Relaxed structures: PdAuIn2

Biaxial strain was applied to PdAuIn2 in the (0001) plane. Positive strain is tensile. The atoms and the rest of the lattice relaxed, so that the only stress is the imposed one.

PdAuIn2 (P-3m1), relaxed in r2SCAN-L (VASP):
{"group": "P-3m1", "cell": {"a": 4.275, "c": 5.528}, "sites": [["Au", "1b", 0, 0, 0.5], ["In", "2d", "1/3", "2/3", 0.2322], ["Pd", "1a", 0, 0, 0]]}

PdAuIn2 (P-3m1), relaxed in HSE06 (our DFT code):
{"group": "P-3m1", "cell": {"a": 4.256, "c": 5.473}, "sites": [["Au", "1b", 0, 0, 0.5], ["In", "2d", "1/3", "2/3", 0.2309], ["Pd", "1a", 0, 0, 0]]}

PdAuIn2 (P-3m1), relaxed in HSE12 (our DFT code):
{"group": "P-3m1", "cell": {"a": 4.249, "c": 5.472}, "sites": [["Au", "1b", 0, 0, 0.5], ["In", "2d", "1/3", "2/3", 0.2307], ["Pd", "1a", 0, 0, 0]]}

PdAuIn2 (P-3m1), relaxed in LDA (SIESTA):
{"group": "P-3m1", "cell": {"a": 4.164, "c": 5.413}, "sites": [["Au", "1b", 0, 0, 0.5], ["In", "2d", "1/3", "2/3", 0.2347], ["Pd", "1a", 0, 0, 0]]}

PdAuIn2 (P-3m1), -3% biaxial strain in the (0001) plane, relaxed in r2SCAN (our DFT code):
{"group": "P-3m1", "cell": {"a": 4.103, "c": 5.703}, "sites": [["Au", "1b", 0, 0, 0.5], ["In", "2d", "1/3", "2/3", 0.2359], ["Pd", "1a", 0, 0, 0]]}

PdAuIn2 (P-3m1), -3% biaxial strain in the (0001) plane, relaxed in PBEsol (our DFT code):
{"group": "P-3m1", "cell": {"a": 4.077, "c": 5.645}, "sites": [["Au", "1b", 0, 0, 0.5], ["In", "2d", "1/3", "2/3", 0.236], ["Pd", "1a", 0, 0, 0]]}

PdAuIn2 (P-3m1), -3% biaxial strain in the (0001) plane, relaxed in r2SCAN-L (VASP):
{"group": "P-3m1", "cell": {"a": 4.146, "c": 5.746}, "sites": [["Au", "1b", 0, 0, 0.5], ["In", "2d", "1/3", "2/3", 0.2352], ["Pd", "1a", 0, 0, 0]]}

PdAuIn2 (P-3m1), -3% biaxial strain in the (0001) plane, relaxed in HSE06 (our DFT code):
{"group": "P-3m1", "cell": {"a": 4.128, "c": 5.722}, "sites": [["Au", "1b", 0, 0, 0.5], ["In", "2d", "1/3", "2/3", 0.2362], ["Pd", "1a", 0, 0, 0]]}

PdAuIn2 (P-3m1), -3% biaxial strain in the (0001) plane, relaxed in HSE12 (our DFT code):
{"group": "P-3m1", "cell": {"a": 4.122, "c": 5.723}, "sites": [["Au", "1b", 0, 0, 0.5], ["In", "2d", "1/3", "2/3", 0.2362], ["Pd", "1a", 0, 0, 0]]}

PdAuIn2 (P-3m1), -3% biaxial strain in the (0001) plane, relaxed in LDA (SIESTA):
{"group": "P-3m1", "cell": {"a": 4.039, "c": 5.622}, "sites": [["Au", "1b", 0, 0, 0.5], ["In", "2d", "1/3", "2/3", 0.2363], ["Pd", "1a", 0, 0, 0]]}

PdAuIn2 (P-3m1), -1.5% biaxial strain in the (0001) plane, relaxed in r2SCAN (our DFT code):
{"group": "P-3m1", "cell": {"a": 4.167, "c": 5.561}, "sites": [["Au", "1b", 0, 0, 0.5], ["In", "2d", "1/3", "2/3", 0.235], ["Pd", "1a", 0, 0, 0]]}

PdAuIn2 (P-3m1), -1.5% biaxial strain in the (0001) plane, relaxed in PBEsol (our DFT code):
{"group": "P-3m1", "cell": {"a": 4.14, "c": 5.511}, "sites": [["Au", "1b", 0, 0, 0.5], ["In", "2d", "1/3", "2/3", 0.2352], ["Pd", "1a", 0, 0, 0]]}

PdAuIn2 (P-3m1), -1.5% biaxial strain in the (0001) plane, relaxed in r2SCAN-L (VASP):
{"group": "P-3m1", "cell": {"a": 4.211, "c": 5.609}, "sites": [["Au", "1b", 0, 0, 0.5], ["In", "2d", "1/3", "2/3", 0.234], ["Pd", "1a", 0, 0, 0]]}

PdAuIn2 (P-3m1), -1.5% biaxial strain in the (0001) plane, relaxed in HSE06 (our DFT code):
{"group": "P-3m1", "cell": {"a": 4.192, "c": 5.553}, "sites": [["Au", "1b", 0, 0, 0.5], ["In", "2d", "1/3", "2/3", 0.2334], ["Pd", "1a", 0, 0, 0]]}

PdAuIn2 (P-3m1), -1.5% biaxial strain in the (0001) plane, relaxed in HSE12 (our DFT code):
{"group": "P-3m1", "cell": {"a": 4.185, "c": 5.553}, "sites": [["Au", "1b", 0, 0, 0.5], ["In", "2d", "1/3", "2/3", 0.2333], ["Pd", "1a", 0, 0, 0]]}

PdAuIn2 (P-3m1), -1.5% biaxial strain in the (0001) plane, relaxed in LDA (SIESTA):
{"group": "P-3m1", "cell": {"a": 4.102, "c": 5.495}, "sites": [["Au", "1b", 0, 0, 0.5], ["In", "2d", "1/3", "2/3", 0.2355], ["Pd", "1a", 0, 0, 0]]}

PdAuIn2 (P-3m1), +1.5% biaxial strain in the (0001) plane, relaxed in r2SCAN (our DFT code):
{"group": "P-3m1", "cell": {"a": 4.293, "c": 5.43}, "sites": [["Au", "1b", 0, 0, 0.5], ["In", "2d", "1/3", "2/3", 0.2318], ["Pd", "1a", 0, 0, 0]]}

PdAuIn2 (P-3m1), +1.5% biaxial strain in the (0001) plane, relaxed in PBEsol (our DFT code):
{"group": "P-3m1", "cell": {"a": 4.266, "c": 5.389}, "sites": [["Au", "1b", 0, 0, 0.5], ["In", "2d", "1/3", "2/3", 0.2326], ["Pd", "1a", 0, 0, 0]]}

PdAuIn2 (P-3m1), +1.5% biaxial strain in the (0001) plane, relaxed in r2SCAN-L (VASP):
{"group": "P-3m1", "cell": {"a": 4.339, "c": 5.472}, "sites": [["Au", "1b", 0, 0, 0.5], ["In", "2d", "1/3", "2/3", 0.2301], ["Pd", "1a", 0, 0, 0]]}

PdAuIn2 (P-3m1), +1.5% biaxial strain in the (0001) plane, relaxed in HSE06 (our DFT code):
{"group": "P-3m1", "cell": {"a": 4.32, "c": 5.428}, "sites": [["Au", "1b", 0, 0, 0.5], ["In", "2d", "1/3", "2/3", 0.2291], ["Pd", "1a", 0, 0, 0]]}

PdAuIn2 (P-3m1), +1.5% biaxial strain in the (0001) plane, relaxed in HSE12 (our DFT code):
{"group": "P-3m1", "cell": {"a": 4.313, "c": 5.427}, "sites": [["Au", "1b", 0, 0, 0.5], ["In", "2d", "1/3", "2/3", 0.2289], ["Pd", "1a", 0, 0, 0]]}

PdAuIn2 (P-3m1), +1.5% biaxial strain in the (0001) plane, relaxed in LDA (SIESTA):
{"group": "P-3m1", "cell": {"a": 4.227, "c": 5.351}, "sites": [["Au", "1b", 0, 0, 0.5], ["In", "2d", "1/3", "2/3", 0.2335], ["Pd", "1a", 0, 0, 0]]}

PdAuIn2 (P-3m1), +3% biaxial strain in the (0001) plane, relaxed in r2SCAN (our DFT code):
{"group": "P-3m1", "cell": {"a": 4.357, "c": 5.387}, "sites": [["Au", "1b", 0, 0, 0.5], ["In", "2d", "1/3", "2/3", 0.2289], ["Pd", "1a", 0, 0, 0]]}

PdAuIn2 (P-3m1), +3% biaxial strain in the (0001) plane, relaxed in PBEsol (our DFT code):
{"group": "P-3m1", "cell": {"a": 4.329, "c": 5.346}, "sites": [["Au", "1b", 0, 0, 0.5], ["In", "2d", "1/3", "2/3", 0.2302], ["Pd", "1a", 0, 0, 0]]}

PdAuIn2 (P-3m1), +3% biaxial strain in the (0001) plane, relaxed in r2SCAN-L (VASP):
{"group": "P-3m1", "cell": {"a": 4.403, "c": 5.425}, "sites": [["Au", "1b", 0, 0, 0.5], ["In", "2d", "1/3", "2/3", 0.2265], ["Pd", "1a", 0, 0, 0]]}

PdAuIn2 (P-3m1), +3% biaxial strain in the (0001) plane, relaxed in HSE06 (our DFT code):
{"group": "P-3m1", "cell": {"a": 4.384, "c": 5.391}, "sites": [["Au", "1b", 0, 0, 0.5], ["In", "2d", "1/3", "2/3", 0.2275], ["Pd", "1a", 0, 0, 0]]}

PdAuIn2 (P-3m1), +3% biaxial strain in the (0001) plane, relaxed in HSE12 (our DFT code):
{"group": "P-3m1", "cell": {"a": 4.377, "c": 5.39}, "sites": [["Au", "1b", 0, 0, 0.5], ["In", "2d", "1/3", "2/3", 0.2273], ["Pd", "1a", 0, 0, 0]]}

PdAuIn2 (P-3m1), +3% biaxial strain in the (0001) plane, relaxed in LDA (SIESTA):
{"group": "P-3m1", "cell": {"a": 4.289, "c": 5.302}, "sites": [["Au", "1b", 0, 0, 0.5], ["In", "2d", "1/3", "2/3", 0.2318], ["Pd", "1a", 0, 0, 0]]}

PdAuIn2 (P-3m1), +3% biaxial strain in the (0001) plane, other dimensions held, relaxed in r2SCAN (our DFT code):
{"group": "P-3m1", "cell": {"a": 4.357, "c": 5.486}, "sites": [["Au", "1b", 0, 0, 0.5], ["In", "2d", "1/3", "2/3", 0.2293], ["Pd", "1a", 0, 0, 0]]}

PdAuIn2 (P-3m1), +3% biaxial strain in the (0001) plane, other dimensions held, relaxed in PBEsol (our DFT code):
{"group": "P-3m1", "cell": {"a": 4.329, "c": 5.444}, "sites": [["Au", "1b", 0, 0, 0.5], ["In", "2d", "1/3", "2/3", 0.2306], ["Pd", "1a", 0, 0, 0]]}

PdAuIn2 (P-3m1), +3% biaxial strain in the (0001) plane, other dimensions held, relaxed in r2SCAN-L (VASP):
{"group": "P-3m1", "cell": {"a": 4.403, "c": 5.528}, "sites": [["Au", "1b", 0, 0, 0.5], ["In", "2d", "1/3", "2/3", 0.2279], ["Pd", "1a", 0, 0, 0]]}

PdAuIn2 (P-3m1), +3% biaxial strain in the (0001) plane, other dimensions held, relaxed in HSE06 (our DFT code):
{"group": "P-3m1", "cell": {"a": 4.384, "c": 5.475}, "sites": [["Au", "1b", 0, 0, 0.5], ["In", "2d", "1/3", "2/3", 0.2274], ["Pd", "1a", 0, 0, 0]]}

PdAuIn2 (P-3m1), +3% biaxial strain in the (0001) plane, other dimensions held, relaxed in HSE12 (our DFT code):
{"group": "P-3m1", "cell": {"a": 4.377, "c": 5.473}, "sites": [["Au", "1b", 0, 0, 0.5], ["In", "2d", "1/3", "2/3", 0.2272], ["Pd", "1a", 0, 0, 0]]}

PdAuIn2 (P-3m1), +3% biaxial strain in the (0001) plane, other dimensions held, relaxed in LDA (SIESTA):
{"group": "P-3m1", "cell": {"a": 4.289, "c": 5.412}, "sites": [["Au", "1b", 0, 0, 0.5], ["In", "2d", "1/3", "2/3", 0.2326], ["Pd", "1a", 0, 0, 0]]}
